Relaxed surfaces of Zr4AlN2 (Cmcm)

Miller indices refer to the conventional cell with roughly a = 3.4 Å, b = 11.3 Å, c = 11.8 Å. A slab's termination, or an adsorbate's site, needn't be the most stable one. Unless it was free, the lattice is the bulk crystal's, which may come from another functional.

A (130) slab (8 Al, 16 N and 32 Zr atoms), relaxed in r2SCAN:
56
Lattice="7.5651 0 0 0 11.6932 0 0 0 24.1694" pbc="T T F"
Al 7.376 8.77 7.262
Zr 2.572 8.77 7.843
Zr 5.247 7.018 7.883
Zr 5.247 10.522 7.883
N 3.065 6.586 8.136
N 3.065 10.954 8.136
N 6.07 0.724 8.496
N 6.07 5.123 8.496
Zr 0.779 5.945 8.52
Zr 0.779 11.595 8.52
Zr 6.493 2.923 8.831
Zr 3.895 1.224 8.915
Al 1.646 2.923 8.856
Zr 3.895 4.622 8.915
Al 5.186 8.77 10.016
Zr 0.367 8.77 10.107
Zr 3.013 7.071 10.384
Zr 3.013 10.469 10.384
N 0.779 6.559 10.607
N 0.779 10.98 10.607
Zr 6.094 -0.001 10.854
Zr 6.094 5.848 10.854
N 3.856 0.738 11.085
N 3.856 5.108 11.085
Zr 1.651 1.256 11.374
Zr 1.651 4.59 11.374
Zr 4.31 2.923 11.481
Al 7.001 2.923 11.545
Al 2.962 8.77 12.625
Zr 5.652 8.77 12.688
Zr 0.746 7.103 12.795
Zr 0.746 10.437 12.795
N 6.106 6.585 13.084
N 6.106 10.955 13.084
Zr 3.868 0.001 13.316
Zr 3.868 5.846 13.316
N 1.618 0.713 13.563
N 1.618 5.134 13.563
Zr 6.949 1.225 13.786
Zr 6.949 4.622 13.786
Zr 2.03 2.923 14.063
Al 4.776 2.923 14.154
Zr 6.067 7.071 15.254
Al 0.751 8.77 15.313
Zr 3.469 8.77 15.338
Zr 6.067 10.469 15.254
Zr 1.618 0.099 15.65
Zr 1.618 5.748 15.65
N 3.892 6.571 15.673
N 3.892 10.969 15.673
N 6.897 0.739 16.034
N 6.897 5.108 16.034
Zr 4.715 1.171 16.287
Zr 7.39 2.923 16.326
Zr 4.715 4.676 16.287
Al 2.586 2.923 16.907

A (130) slab with CO added as an adsorbate (8 Al, 1 C, 16 N, 1 O and 32 Zr atoms), relaxed in r2SCAN with the first 28 atoms held:
58
Lattice="7.5651 0 0 0 11.6932 0 0 0 24.1694" pbc="T T F"
Al 7.376 8.77 6.012
Zr 5.247 7.018 6.633
Zr 2.572 8.77 6.593
Zr 5.247 10.522 6.633
N 3.065 6.586 6.886
N 3.065 10.954 6.886
N 6.07 0.724 7.246
N 6.07 5.123 7.246
Zr 0.779 5.945 7.27
Zr 0.779 11.595 7.27
Al 1.646 2.923 7.606
Zr 6.493 2.923 7.581
Zr 3.895 1.224 7.665
Zr 3.895 4.622 7.665
Al 5.186 8.77 8.766
Zr 0.367 8.77 8.857
Zr 3.013 7.071 9.134
Zr 3.013 10.469 9.134
N 0.779 6.559 9.357
N 0.779 10.98 9.357
Zr 6.094 -0.001 9.604
Zr 6.094 5.848 9.604
N 3.856 0.738 9.835
N 3.856 5.108 9.835
Zr 1.651 1.256 10.124
Zr 1.651 4.59 10.124
Zr 4.31 2.923 10.231
Al 7.001 2.923 10.295
Al 2.959 8.773 11.367
Zr 5.65 8.769 11.422
Zr 0.742 7.104 11.537
Zr 0.731 10.445 11.542
N 6.101 6.571 11.832
N 6.094 10.972 11.837
Zr 3.86 0.001 12.059
Zr 3.862 5.839 12.065
N 1.603 0.721 12.32
N 1.6 5.13 12.329
Zr 6.941 1.243 12.569
Zr 6.94 4.607 12.556
Zr 2.039 2.921 12.762
Al 4.756 2.937 12.914
Zr 6.035 7.089 13.976
Zr 6.035 10.461 13.989
Al 0.72 8.772 14.079
Zr 3.42 8.759 14.083
Zr 1.614 0.117 14.417
Zr 1.599 5.73 14.416
N 3.857 6.578 14.4
N 3.872 10.917 14.387
N 6.879 0.706 14.738
N 6.901 5.149 14.723
Zr 4.68 1.179 15.105
Zr 4.723 4.716 15.123
Zr 7.198 2.91 15.276
Al 2.467 2.91 15.573
C 5.118 2.763 16.402
O 5.615 3.812 16.972

A (130) slab with CO added as an adsorbate (8 Al, 1 C, 16 N, 1 O and 32 Zr atoms), relaxed in r2SCAN with the first 28 atoms held:
58
Lattice="7.5651 0 0 0 11.6932 0 0 0 24.1694" pbc="T T F"
Al 7.376 8.77 6.012
Zr 5.247 7.018 6.633
Zr 2.572 8.77 6.593
Zr 5.247 10.522 6.633
N 3.065 6.586 6.886
N 3.065 10.954 6.886
N 6.07 0.724 7.246
N 6.07 5.123 7.246
Zr 0.779 5.945 7.27
Zr 0.779 11.595 7.27
Al 1.646 2.923 7.606
Zr 6.493 2.923 7.581
Zr 3.895 1.224 7.665
Zr 3.895 4.622 7.665
Al 5.186 8.77 8.766
Zr 0.367 8.77 8.857
Zr 3.013 7.071 9.134
Zr 3.013 10.469 9.134
N 0.779 6.559 9.357
N 0.779 10.98 9.357
Zr 6.094 -0.001 9.604
Zr 6.094 5.848 9.604
N 3.856 0.738 9.835
N 3.856 5.108 9.835
Zr 1.651 1.256 10.124
Zr 1.651 4.59 10.124
Zr 4.31 2.923 10.231
Al 7.001 2.923 10.295
Al 2.948 8.77 11.37
Zr 5.638 8.77 11.438
Zr 0.723 7.106 11.541
Zr 0.723 10.434 11.541
N 6.084 6.569 11.837
N 6.084 10.97 11.837
Zr 3.852 0.004 12.063
Zr 3.852 5.842 12.063
N 1.619 0.714 12.322
N 1.619 5.132 12.322
Zr 6.969 1.223 12.547
Zr 6.969 4.623 12.547
Zr 2.065 2.923 12.81
Al 4.794 2.923 12.884
Zr 6.008 7.046 14.005
Zr 6.008 10.493 14.005
Al 0.698 8.77 14.068
Zr 3.411 8.77 14.097
Zr 1.601 0.078 14.399
Zr 1.601 5.768 14.399
N 3.838 6.577 14.433
N 3.838 10.962 14.433
N 6.869 0.693 14.74
N 6.869 5.154 14.739
Zr 4.651 1.233 15.076
Zr 4.651 4.614 15.076
Zr 7.246 2.923 15.162
Al 2.376 2.923 15.715
O 5.491 2.924 16.42
C 4.116 2.923 16.46

A (130) slab with H added as an adsorbate (8 Al, 1 H, 16 N and 32 Zr atoms), relaxed in r2SCAN with the first 28 atoms held:
57
Lattice="7.5651 0 0 0 11.6932 0 0 0 24.1694" pbc="T T F"
Al 7.376 8.77 6.012
Zr 5.247 7.018 6.633
Zr 2.572 8.77 6.593
Zr 5.247 10.522 6.633
N 3.065 6.586 6.886
N 3.065 10.954 6.886
N 6.07 0.724 7.246
N 6.07 5.123 7.246
Zr 0.779 5.945 7.27
Zr 0.779 11.595 7.27
Al 1.646 2.923 7.606
Zr 6.493 2.923 7.581
Zr 3.895 1.224 7.665
Zr 3.895 4.622 7.665
Al 5.186 8.77 8.766
Zr 0.367 8.77 8.857
Zr 3.013 7.071 9.134
Zr 3.013 10.469 9.134
N 0.779 6.559 9.357
N 0.779 10.98 9.357
Zr 6.094 -0.001 9.604
Zr 6.094 5.848 9.604
N 3.856 0.738 9.835
N 3.856 5.108 9.835
Zr 1.651 1.256 10.124
Zr 1.651 4.59 10.124
Zr 4.31 2.923 10.231
Al 7.001 2.923 10.295
Al 2.959 8.77 11.378
Zr 5.65 8.77 11.446
Zr 0.742 7.102 11.546
Zr 0.742 10.437 11.546
N 6.105 6.582 11.844
N 6.106 10.957 11.844
Zr 3.87 0.008 12.071
Zr 3.87 5.838 12.071
N 1.616 0.712 12.315
N 1.616 5.135 12.315
Zr 6.95 1.228 12.54
Zr 6.949 4.619 12.54
Zr 2.035 2.923 12.79
Al 4.77 2.923 12.873
Zr 6.057 7.058 14.019
Zr 6.057 10.481 14.018
Al 0.748 8.77 14.07
Zr 3.466 8.77 14.095
Zr 1.635 0.112 14.408
Zr 1.634 5.734 14.408
N 3.888 6.564 14.426
N 3.888 10.976 14.426
N 6.904 0.735 14.771
N 6.902 5.112 14.771
Zr 4.719 1.216 15.039
Zr 4.717 4.63 15.036
Zr 7.376 2.923 15.105
Al 2.534 2.922 15.607
H 5.558 2.925 16.069

A (130) slab with H added as an adsorbate (8 Al, 1 H, 16 N and 32 Zr atoms), relaxed in r2SCAN with the first 28 atoms held:
57
Lattice="7.5651 0 0 0 11.6932 0 0 0 24.1694" pbc="T T F"
Al 7.376 8.77 6.012
Zr 5.247 7.018 6.633
Zr 2.572 8.77 6.593
Zr 5.247 10.522 6.633
N 3.065 6.586 6.886
N 3.065 10.954 6.886
N 6.07 0.724 7.246
N 6.07 5.123 7.246
Zr 0.779 5.945 7.27
Zr 0.779 11.595 7.27
Al 1.646 2.923 7.606
Zr 6.493 2.923 7.581
Zr 3.895 1.224 7.665
Zr 3.895 4.622 7.665
Al 5.186 8.77 8.766
Zr 0.367 8.77 8.857
Zr 3.013 7.071 9.134
Zr 3.013 10.469 9.134
N 0.779 6.559 9.357
N 0.779 10.98 9.357
Zr 6.094 -0.001 9.604
Zr 6.094 5.848 9.604
N 3.856 0.738 9.835
N 3.856 5.108 9.835
Zr 1.651 1.256 10.124
Zr 1.651 4.59 10.124
Zr 4.31 2.923 10.231
Al 7.001 2.923 10.295
Al 2.957 8.77 11.371
Zr 0.739 7.098 11.547
Zr 5.649 8.77 11.456
Zr 0.739 10.442 11.547
N 6.11 6.587 11.865
N 6.11 10.953 11.864
Zr 3.875 5.848 12.063
Zr 3.875 11.692 12.063
N 1.613 0.713 12.312
N 1.613 5.134 12.312
Zr 6.948 1.236 12.534
Zr 6.948 4.61 12.533
Zr 2.027 2.923 12.809
Al 4.768 2.922 12.89
Zr 6.05 7.087 14.049
Al 0.755 8.77 14.035
Zr 6.05 10.452 14.049
Zr 3.478 8.77 14.068
Zr 1.63 0.078 14.389
Zr 1.629 5.769 14.39
N 3.854 6.535 14.401
N 3.855 11.005 14.401
N 6.879 0.744 14.763
N 6.878 5.102 14.763
Zr 4.705 1.186 15.026
Zr 4.704 4.66 15.024
H 5.341 8.769 15.047
Zr 7.386 2.924 15.077
Al 2.574 2.923 15.657

A (130) slab with N added as an adsorbate (8 Al, 17 N and 32 Zr atoms), relaxed in r2SCAN with the first 28 atoms held:
57
Lattice="7.5651 0 0 0 11.6932 0 0 0 24.1694" pbc="T T F"
Al 7.376 8.77 6.012
Zr 5.247 7.018 6.633
Zr 2.572 8.77 6.593
Zr 5.247 10.522 6.633
N 3.065 6.586 6.886
N 3.065 10.954 6.886
N 6.07 0.724 7.246
N 6.07 5.123 7.246
Zr 0.779 5.945 7.27
Zr 0.779 11.595 7.27
Al 1.646 2.923 7.606
Zr 6.493 2.923 7.581
Zr 3.895 1.224 7.665
Zr 3.895 4.622 7.665
Al 5.186 8.77 8.766
Zr 0.367 8.77 8.857
Zr 3.013 7.071 9.134
Zr 3.013 10.469 9.134
N 0.779 6.559 9.357
N 0.779 10.98 9.357
Zr 6.094 -0.001 9.604
Zr 6.094 5.848 9.604
N 3.856 0.738 9.835
N 3.856 5.108 9.835
Zr 1.651 1.256 10.124
Zr 1.651 4.59 10.124
Zr 4.31 2.923 10.231
Al 7.001 2.923 10.295
Al 2.958 8.778 11.374
Zr 5.65 8.768 11.444
Zr 0.748 7.094 11.542
Zr 0.715 10.425 11.527
N 6.117 6.557 11.836
N 6.089 10.957 11.847
Zr 3.86 0.002 12.034
Zr 3.876 5.832 12.064
N 1.592 0.704 12.317
N 1.656 5.105 12.351
Zr 6.922 1.243 12.525
Zr 7.004 4.595 12.555
Al 4.79 2.977 12.858
Zr 2.093 2.877 12.984
Zr 6.079 7.089 13.986
Zr 6 10.539 14.044
Zr 3.457 8.735 14.08
Al 0.725 8.776 14.05
Zr 1.611 0.005 14.376
Zr 1.608 5.763 14.429
N 3.92 6.565 14.412
N 3.834 10.979 14.377
N 6.793 0.73 14.753
N 6.949 5.102 14.774
Zr 4.406 1.319 14.989
Zr 4.83 4.695 15.016
Zr 7.513 2.766 15.147
N 2.06 1.818 15.256
Al 2.62 3.434 15.985

A (130) slab with N added as an adsorbate (8 Al, 17 N and 32 Zr atoms), relaxed in r2SCAN with the first 28 atoms held:
57
Lattice="7.5651 0 0 0 11.6932 0 0 0 24.1694" pbc="T T F"
Al 7.376 8.77 6.012
Zr 5.247 7.018 6.633
Zr 2.572 8.77 6.593
Zr 5.247 10.522 6.633
N 3.065 6.586 6.886
N 3.065 10.954 6.886
N 6.07 0.724 7.246
N 6.07 5.123 7.246
Zr 0.779 5.945 7.27
Zr 0.779 11.595 7.27
Al 1.646 2.923 7.606
Zr 6.493 2.923 7.581
Zr 3.895 1.224 7.665
Zr 3.895 4.622 7.665
Al 5.186 8.77 8.766
Zr 0.367 8.77 8.857
Zr 3.013 7.071 9.134
Zr 3.013 10.469 9.134
N 0.779 6.559 9.357
N 0.779 10.98 9.357
Zr 6.094 -0.001 9.604
Zr 6.094 5.848 9.604
N 3.856 0.738 9.835
N 3.856 5.108 9.835
Zr 1.651 1.256 10.124
Zr 1.651 4.59 10.124
Zr 4.31 2.923 10.231
Al 7.001 2.923 10.295
Al 2.952 8.77 11.367
Zr 5.643 8.77 11.43
Zr 0.731 7.099 11.544
Zr 0.731 10.441 11.544
N 6.094 6.574 11.835
N 6.094 10.966 11.835
Zr 3.855 0.004 12.063
Zr 3.855 5.843 12.063
N 1.597 0.719 12.323
N 1.596 5.128 12.322
Zr 6.927 1.238 12.565
Zr 6.926 4.609 12.565
Zr 2.005 2.924 12.767
Al 4.728 2.923 12.886
Zr 6.013 7.078 13.994
Zr 6.014 10.463 13.994
Al 0.706 8.77 14.084
Zr 3.408 8.771 14.083
Zr 1.648 0.125 14.418
Zr 1.647 5.723 14.417
N 3.87 6.591 14.415
N 3.871 10.95 14.415
N 6.875 0.718 14.73
N 6.875 5.13 14.73
Zr 4.747 1.24 15.125
Zr 4.746 4.608 15.125
Zr 7.26 2.924 15.246
Al 2.413 2.924 15.537
N 5.398 2.924 16.148

A (130) slab (8 Al, 16 N and 32 Zr atoms), relaxed in r2SCAN with the first 28 atoms held:
56
Lattice="7.5651 0 0 0 11.6932 0 0 0 24.1694" pbc="T T F"
Al 7.376 8.77 6.012
Zr 5.247 7.018 6.633
Zr 2.572 8.77 6.593
Zr 5.247 10.522 6.633
N 3.065 6.586 6.886
N 3.065 10.954 6.886
N 6.07 0.724 7.246
N 6.07 5.123 7.246
Zr 0.779 5.945 7.27
Zr 0.779 11.595 7.27
Al 1.646 2.923 7.606
Zr 6.493 2.923 7.581
Zr 3.895 1.224 7.665
Zr 3.895 4.622 7.665
Al 5.186 8.77 8.766
Zr 0.367 8.77 8.857
Zr 3.013 7.071 9.134
Zr 3.013 10.469 9.134
N 0.779 6.559 9.357
N 0.779 10.98 9.357
Zr 6.094 -0.001 9.604
Zr 6.094 5.848 9.604
N 3.856 0.738 9.835
N 3.856 5.108 9.835
Zr 1.651 1.256 10.124
Zr 1.651 4.59 10.124
Zr 4.31 2.923 10.231
Al 7.001 2.923 10.295
Al 2.958 8.77 11.376
Zr 5.648 8.769 11.439
Zr 0.743 7.102 11.546
Zr 0.742 10.438 11.544
N 6.105 6.583 11.834
N 6.104 10.956 11.833
Zr 3.865 0 12.066
Zr 3.865 5.846 12.066
N 1.617 0.714 12.312
N 1.616 5.133 12.311
Zr 6.948 1.225 12.537
Zr 6.948 4.62 12.537
Zr 2.031 2.923 12.815
Al 4.774 2.923 12.903
Zr 6.062 7.067 14.003
Zr 6.063 10.471 14.004
Al 0.75 8.769 14.062
Zr 3.468 8.77 14.089
Zr 1.617 0.094 14.4
Zr 1.617 5.75 14.401
N 3.888 6.57 14.426
N 3.888 10.969 14.425
N 6.89 0.737 14.785
N 6.892 5.105 14.783
Zr 4.709 1.173 15.037
Zr 4.707 4.672 15.035
Zr 7.385 2.923 15.081
Al 2.576 2.924 15.66

A (130) slab (10 Al, 20 N and 40 Zr atoms), relaxed in r2SCAN:
70
Lattice="7.5651 0 0 0 11.6932 0 0 0 26.677" pbc="T T F"
Al 7.394 8.77 7.272
Zr 2.585 8.77 7.812
Zr 5.261 7.034 7.896
Zr 5.261 10.506 7.896
N 3.082 6.594 8.125
N 3.082 10.946 8.125
N 6.081 0.728 8.513
N 6.081 5.119 8.513
Zr 0.763 5.931 8.517
Zr 0.763 11.608 8.517
Al 1.665 2.923 8.818
Zr 3.91 1.218 8.891
Zr 6.511 2.923 8.909
Zr 3.91 4.628 8.891
Al 5.183 8.77 10.042
Zr 0.367 8.77 10.119
Zr 3.008 7.06 10.36
Zr 3.008 10.48 10.36
N 0.768 6.548 10.595
N 0.768 10.992 10.595
Zr 6.093 0.007 10.87
Zr 6.093 5.84 10.87
N 3.855 0.742 11.078
N 3.855 5.104 11.078
Zr 1.651 1.271 11.349
Zr 1.651 4.576 11.349
Zr 4.309 2.923 11.446
Al 6.992 2.923 11.649
Al 2.942 8.77 12.559
Zr 5.671 8.77 12.709
Zr 0.736 7.057 12.773
Zr 0.736 10.483 12.773
N 6.096 6.566 13.106
N 6.096 10.974 13.106
Zr 3.853 0 13.338
Zr 3.853 5.847 13.338
N 1.61 0.719 13.571
N 1.61 5.127 13.571
Zr 6.971 1.21 13.904
Zr 6.971 4.636 13.904
Zr 2.036 2.923 13.968
Al 4.765 2.923 14.118
Al 0.714 8.77 15.028
Zr 3.398 8.77 15.231
Zr 6.055 7.117 15.328
Zr 6.055 10.422 15.328
N 3.852 6.589 15.599
N 3.852 10.951 15.599
Zr 1.614 5.853 15.807
Zr 1.614 11.686 15.807
N 6.939 0.701 16.082
N 6.939 5.146 16.082
Zr 4.698 1.213 16.317
Zr 4.698 4.634 16.317
Al 2.524 2.923 16.635
Zr 7.34 2.923 16.558
Zr 3.796 7.065 17.786
Zr 1.196 8.77 17.768
Zr 3.796 10.475 17.786
Al 6.041 8.77 17.859
Zr 6.944 0.085 18.16
Zr 6.944 5.762 18.16
N 1.626 6.574 18.164
N 1.626 10.966 18.164
N 4.625 0.748 18.552
N 4.625 5.099 18.552
Zr 2.445 1.187 18.781
Zr 2.445 4.659 18.781
Zr 5.122 2.923 18.865
Al 0.313 2.923 19.405

A (023) slab (16 Al, 32 N and 64 Zr atoms), relaxed in r2SCAN:
112
Lattice="6.7453 0 0 1.6863 20.5298 0 0 0 27.8148" pbc="T T F"
Zr 3.374 2.017 7.877
Zr 6.743 2.077 7.897
Zr 1.687 17.271 7.914
Zr 3.315 20.047 7.984
Zr 6.801 20.046 7.983
Zr 3.372 6.32 8.47
Zr 6.745 6.309 8.473
N 1.685 7.662 8.802
N 5.06 7.663 8.801
Al 1.708 4.018 8.897
Al 5.037 4.02 8.897
Al 1.698 14.489 9.031
N 3.297 18.033 9.009
N 6.822 18.028 9.007
Al 5.047 14.439 9.067
N 3.371 0.41 9.235
N 6.746 0.467 9.275
Zr 3.372 9.19 9.409
Zr 6.745 9.188 9.409
N 1.682 10.769 9.418
N 5.062 10.769 9.425
Zr 3.375 12.246 9.681
Zr 6.743 12.25 9.678
Zr 5.06 18.868 10.073
Zr 1.683 19.032 10.289
Zr 3.393 16.248 10.446
Zr 6.725 16.24 10.441
Zr 1.702 1.282 10.706
Zr 5.044 1.281 10.708
Zr 1.685 6.808 11.027
Zr 5.06 6.811 11.027
Zr 3.373 4.181 11.165
Zr 6.745 4.179 11.15
Zr 1.694 10.771 11.692
Zr 5.051 10.764 11.696
N 3.375 12.246 11.982
N 6.743 12.24 11.964
N 3.373 2.114 12.119
N 6.745 2.11 12.111
Al 3.37 8.583 12.264
Al 6.748 8.593 12.269
Zr 5.06 13.842 12.307
Zr 1.686 13.879 12.274
N 1.685 5.088 12.445
N 5.061 5.089 12.445
Al 3.451 19.127 12.423
Al 6.668 19.13 12.432
N 3.362 15.471 12.583
N 6.758 15.479 12.571
Zr 5.055 16.932 12.979
Zr 1.69 16.99 12.962
Zr 1.678 3.034 13.324
Zr 5.067 3.033 13.326
Zr 3.368 0.425 13.64
Zr 6.75 0.369 13.586
Zr 3.373 5.916 13.909
Zr 6.745 5.916 13.905
Zr 6.75 11.408 14.175
Zr 3.368 11.463 14.229
Zr 1.694 8.798 14.491
Zr 5.051 8.8 14.489
Zr 6.749 15.431 14.836
Zr 3.369 15.373 14.853
N 1.697 16.892 15.232
N 5.047 16.883 15.244
N 1.688 6.744 15.37
N 5.057 6.744 15.37
Al 1.608 13.235 15.392
Al 5.137 13.232 15.382
Al 3.37 3.239 15.546
Zr 3.373 18.483 15.541
Zr 6.745 18.521 15.508
Al 6.748 3.25 15.551
N 3.373 9.723 15.704
N 6.745 9.719 15.696
N 1.684 20.116 15.833
N 5.061 20.123 15.851
Zr 1.679 1.062 16.122
Zr 5.067 1.069 16.119
Zr 6.745 7.652 16.65
Zr 3.373 7.654 16.665
Zr 1.688 5.025 16.787
Zr 5.058 5.022 16.787
Zr 1.671 10.551 17.109
Zr 5.074 10.552 17.107
Zr 1.666 16.114 17.369
Zr 5.079 16.123 17.373
Zr 3.376 13.331 17.526
Zr 6.744 13.495 17.742
Zr 1.684 20.116 18.133
Zr 5.062 20.112 18.137
N 1.69 1.063 18.396
N 5.056 1.063 18.389
Zr 3.373 2.645 18.405
Zr 6.746 2.642 18.406
N 3.372 11.366 18.54
N 6.747 11.423 18.58
Al 6.757 17.924 18.747
N 1.762 14.329 18.806
N 4.982 14.335 18.808
Al 3.361 17.874 18.784
Al 1.664 7.815 18.918
Al 5.081 7.812 18.918
N 1.688 4.17 19.013
N 5.058 4.17 19.014
Zr 3.373 5.524 19.341
Zr 6.746 5.513 19.345
Zr 1.744 12.315 19.83
Zr 5.003 12.316 19.832
Zr 3.375 9.755 19.918
Zr 6.743 9.816 19.938
Zr 3.372 15.092 19.901

A (001) slab (2 Al, 4 N and 8 Zr atoms), relaxed in r2SCAN with the first 5 atoms held:
14
Lattice="3.3727 0 0 1.6863 5.6248 0 0 0 24.9854" pbc="T T F"
Zr 0 0 10.423
N 3.373 4.129 11.138
Zr 1.686 2.684 11.639
Al 3.373 1.231 13.347
Zr 3.373 4.699 13.347
Al 1.686 4.268 7.271
Zr 1.686 0.9 7.677
Zr 3.373 3.001 9.171
N 1.686 1.512 9.742
Zr 1.686 2.722 15.035
N 3.373 4.101 15.618
Zr 3.373 0.046 16.164
N 1.686 1.462 16.992
Zr 3.373 2.843 17.44

A (112) slab (8 Al, 16 N and 32 Zr atoms), relaxed in r2SCAN:
56
Lattice="5.8721 0 0 1.9371 13.3595 0 0 0 26.25" pbc="T T F"
Al 7.065 12.979 7.611
Zr 1.104 1.662 7.711
N 6.793 8.64 7.888
N 5.792 3.132 8.45
Zr 1.99 10.246 8.534
Zr 4.539 12.36 8.649
Zr 1.912 7.25 8.986
Zr 3.995 2.008 9.127
Zr 5.383 5.113 9.102
Zr 5.036 8.734 9.062
N 2.003 0.889 9.601
Al 2.717 4.667 9.661
N 2.942 8.739 10.16
N 5.933 7.073 10.271
Zr 0.91 2.665 10.414
Zr 2.078 13.163 10.355
Al 6.094 11.043 10.55
N 4.869 1.653 11.107
Zr 3.507 10.62 11.352
Zr 7.073 8.575 11.589
Zr 3.993 7.091 11.698
Zr 2.934 0.429 11.755
Zr 0.928 5.618 11.829
Zr 4.244 3.732 11.905
N 2.985 12.602 12.4
Al 1.813 3.158 12.987
Zr 5.754 1.091 13.066
N 4.875 5.518 13.139
N 2.027 7.139 13.11
Zr 7.02 11.566 13.184
Al 5.088 9.499 13.263
N 3.916 0.055 13.85
Zr 2.658 8.925 14.345
Zr 5.974 7.039 14.421
Zr 3.967 12.228 14.495
Zr 2.908 5.566 14.552
Zr 5.701 4.082 14.661
Zr 3.394 2.037 14.898
N 2.032 11.004 15.143
Al 0.808 1.614 15.7
Zr 5.992 9.992 15.836
Zr 6.76 12.854 15.895
N 0.969 5.584 15.979
N 3.96 3.918 16.09
Al 4.185 7.99 16.589
N 4.899 11.768 16.649
Zr 1.519 7.544 17.148
Zr 2.906 10.649 17.123
Zr 1.866 3.923 17.188
Zr 4.989 5.407 17.264
Zr 2.363 0.297 17.601
Zr 4.911 2.411 17.716
N 6.982 9.525 17.8
N 5.981 4.017 18.362
Zr 5.798 10.995 18.539
Al 7.645 13.038 18.639

A (023) slab (8 Al, 16 N and 32 Zr atoms), relaxed in r2SCAN with the first 22 atoms held:
56
Lattice="3.3727 0 0 1.6863 20.5298 0 0 0 27.5409" pbc="T T F"
Zr 1.686 10.76 11.629
N 3.373 12.234 12.041
N 3.373 2.115 12.143
Al 3.373 8.593 12.206
Zr 1.686 13.87 12.306
Al 3.373 19.146 12.405
N 1.686 5.094 12.468
N 3.373 15.506 12.57
Zr 1.686 16.98 12.982
Zr 1.686 3.018 13.378
Zr 3.373 0.389 13.634
Zr 3.373 5.916 13.907
Zr 3.373 11.444 14.181
Zr 1.686 8.814 14.437
Zr 3.373 15.383 14.833
N 1.686 16.857 15.245
N 1.686 6.739 15.346
Al 1.686 13.217 15.41
Zr 3.373 18.493 15.509
Al 3.373 3.239 15.609
N 3.373 9.717 15.672
N 1.686 20.129 15.774
Zr 1.686 17.256 7.789
Zr 3.373 2.087 7.893
Zr 3.373 20.047 7.927
Zr 3.373 6.312 8.454
N 1.686 7.666 8.765
Al 1.686 4.035 8.945
Al 1.686 14.507 8.974
N 3.373 18.002 8.987
N 3.373 0.462 9.238
Zr 3.373 9.199 9.361
N 1.686 10.79 9.37
Zr 3.373 12.265 9.673
Zr 1.686 18.975 10.166
Zr 3.373 16.249 10.463
Zr 1.686 1.318 10.711
Zr 1.686 6.805 10.999
Zr 3.373 4.184 11.203
Zr 1.686 1.071 16.125
Zr 3.373 7.654 16.621
Zr 1.686 5.034 16.806
Zr 1.686 10.526 17.101
Zr 1.686 16.047 17.442
Zr 3.373 13.409 17.598
Zr 1.686 20.112 18.096
N 1.686 1.076 18.4
Zr 3.373 2.638 18.431
N 3.373 11.429 18.575
N 1.686 14.166 18.663
Al 3.373 17.925 18.66
Al 1.686 7.828 18.881
N 1.686 4.184 19.034
Zr 3.373 5.534 19.35
Zr 1.686 12.345 19.804
Zr 3.373 9.789 19.921

A (011) slab (6 Al, 12 N and 24 Zr atoms), relaxed in r2SCAN with the first 19 atoms held:
42
Lattice="3.3727 0 0 0 16.226 0 0 0 27.3461" pbc="T T F"
N 1.686 3.064 11.257
Zr 0 14.447 11.47
Zr 1.686 8.784 11.553
Zr 1.686 0.85 11.739
Al 0 6.546 11.691
N 0 10.147 12.248
Zr 0 3.586 12.83
Zr 1.686 11.699 12.83
N 0 13.251 13.413
Zr 1.686 6.322 13.921
Al 0 0.626 13.97
Zr 1.686 14.614 14.107
Zr 0 8.951 14.19
N 1.686 4.108 14.403
N 0 6.964 15.311
Zr 1.686 2.121 15.524
Zr 0 12.683 15.607
Al 1.686 10.446 15.744
Zr 0 4.749 15.793
Al 1.686 2.617 7.438
Zr 0 4.969 7.582
N 1.686 6.26 8.158
Zr 0 7.662 9.01
Zr 1.686 15.958 9.049
N 1.686 9.226 9.335
Al 1.686 12.955 9.709
Zr 0 2.419 9.768
Zr 0 10.615 9.923
Zr 1.686 5.021 10.178
N 0 0.212 10.35
N 1.686 14.026 16.339
Zr 0 15.636 16.736
Zr 1.686 7.525 16.863
N 1.686 0.837 17.541
Zr 0 10.276 17.941
Zr 0 2.102 18.111
Al 1.686 4.473 18.071
Zr 1.686 12.856 18.264
N 0 8.104 18.471
N 1.686 10.861 19.153
Zr 0 6.245 19.464
Zr 1.686 8.785 19.851

A (131) slab (10 Al, 20 N and 40 Zr atoms), relaxed in r2SCAN with the first 27 atoms held:
70
Lattice="7.5651 0 0 2.2554 11.959 0 0 0 27.0908" pbc="T T F"
Zr 3.054 10.382 11.452
N 8.38 11.027 11.85
Zr 6.177 11.457 12.235
Zr 5.241 5.441 12.404
Al 7.449 7.17 12.486
N 3.039 4.891 12.579
Zr 6.548 1.148 12.685
Zr 0.799 4.139 12.678
Zr 2.615 7.131 12.67
N 6.125 3.387 12.776
Al 1.714 1.108 12.87
Zr 3.922 2.837 12.951
Zr 5.241 8.781 13.12
N 3.039 9.21 13.505
Zr 8.364 9.856 13.903
N 6.125 10.501 14.301
Zr 3.922 10.931 14.687
Zr 2.986 4.915 14.856
Al 5.193 6.644 14.937
N 8.348 4.365 15.031
Zr 4.293 0.622 15.137
Zr 6.109 3.613 15.129
Zr 7.924 6.605 15.121
N 3.869 2.862 15.228
Al 7.024 0.582 15.321
Zr 1.667 2.311 15.403
Zr 2.986 8.255 15.572
Al 4.325 8.328 7.376
Zr 2.196 6.518 7.576
N 7.594 6.009 7.731
Al 6.28 2.26 7.794
Zr 3.575 2.557 7.788
N 3.092 4.572 7.793
Zr 7.065 8.176 7.893
Zr 5.342 5.311 8.01
Zr 0.875 3.989 8.129
Zr 2.171 9.885 8.278
N 7.547 10.199 8.641
Zr 5.304 10.785 9.159
N 3.021 11.487 9.403
Zr 6.133 0.032 9.774
Zr 7.533 5.974 10.041
Al 2.158 7.732 10.049
Zr 1.21 1.596 10.057
N 5.304 5.43 10.174
Zr 4.898 7.681 10.165
N 0.815 3.909 10.335
Zr 3.046 4.687 10.27
Al 3.911 1.611 10.359
Zr 6.161 3.324 10.468
Zr 7.537 9.287 10.731
N 5.29 9.738 11.072
N 8.369 8.687 15.951
Zr 6.129 9.345 16.311
N 3.877 10 16.765
Zr 9.182 10.44 17.196
Zr 8.323 4.395 17.277
Zr 3.901 3.067 17.387
N 6.138 3.823 17.545
Zr 2.068 0.117 17.592
Al 3.037 6.039 17.632
Zr 5.73 6.034 17.608
N 1.597 2.321 17.681
Zr 6.994 1.857 17.803
Al 4.772 0.175 17.896
Zr 8.313 7.626 17.903
N 6.175 8.165 18.449
Zr 3.875 8.8 18.549
N 9.05 9.248 19.046
Zr 7.07 9.818 19.409
